Relaxed structures: P63/mmc TaS2(0001) on P-6m2 WC(11-20)

3 cells of TaS2(0001) on 2 of WC(11-20), with [01-10] along [0001]; the film is strained by +1.0% and −1.5% in the plane and +0.1% along its normal. The learned potential PET-MAD placed the film on the substrate, for up to three pairs of terminations. DFT then relaxed up to 6 Å on each side of the interface, with the rest of the substrate held and the rest of the film rigid, and the same atoms of each slab alone.

The interface (16 C, 12 S, 6 Ta and 16 W atoms), relaxed in r2SCAN+rVV10:
50
Lattice="-5.6658 0 0 -2.8329 -5.0315 0 0 0 34.56" pbc="T T F"
W -5.666 -2.609 6.55
W -2.833 -2.609 6.55
C -7.081 -4.07 6.582
C -4.248 -4.07 6.582
W -5.665 -5.025 7.847
W -2.832 -5.025 7.847
C -4.25 -1.667 7.878
C -1.417 -1.667 7.878
C -7.084 -4.196 9.348
C -4.251 -4.196 9.348
W -5.666 -2.506 9.348
W -2.833 -2.506 9.348
C -4.252 -1.681 10.797
C -1.419 -1.681 10.797
W -5.665 0 10.792
W -2.832 0 10.792
C -7.086 -4.191 12.24
C -4.247 -4.191 12.242
W -5.667 -2.519 12.248
W -2.834 -2.52 12.246
C -4.248 -1.677 13.693
C -1.418 -1.675 13.688
W -5.668 -0.005 13.697
W -2.834 -0.001 13.685
C -7.101 -4.2 15.187
C -4.237 -4.208 15.199
W -5.668 -2.517 15.164
W -2.831 -2.515 15.15
C -4.247 -1.543 16.383
C -1.423 -1.544 16.372
W -2.839 -0.084 16.546
W -5.675 -0.099 16.631
S -2.883 -3.297 18.827
S -5.702 -4.881 18.935
S -5.72 -1.448 18.93
Ta -4.769 -3.177 20.442
Ta -7.603 -4.878 20.521
Ta -1.947 -1.593 20.461
S -5.664 -4.901 21.978
S -2.901 -3.216 22.011
S -5.725 -1.547 22.013
S -3.784 -4.901 24.948
S -6.617 -3.224 24.948
S -3.784 -1.546 24.948
Ta -7.553 -4.903 26.497
Ta -4.721 -3.226 26.497
Ta -1.888 -1.549 26.497
S -3.786 -4.901 28.059
S -6.619 -3.224 28.059
S -3.786 -1.547 28.059

The strained slab of P63/mmc TaS2(0001) alone (12 S and 6 Ta atoms), relaxed in r2SCAN+rVV10:
18
Lattice="-5.6658 0 0 -2.8329 -5.0315 0 0 0 22.4" pbc="T T F"
S -5.697 -4.983 6.599
S -2.864 -3.306 6.6
S -5.697 -1.629 6.6
Ta -7.592 -4.984 8.16
Ta -4.759 -3.307 8.16
Ta -1.927 -1.63 8.16
S -5.7 -4.979 9.711
S -2.867 -3.303 9.711
S -5.7 -1.625 9.711
S -3.829 -4.982 12.687
S -6.662 -3.305 12.687
S -3.829 -1.628 12.687
Ta -7.598 -4.985 14.235
Ta -4.765 -3.308 14.235
Ta -1.932 -1.631 14.235
S -3.831 -4.983 15.797
S -6.664 -3.305 15.797
S -3.831 -1.628 15.797
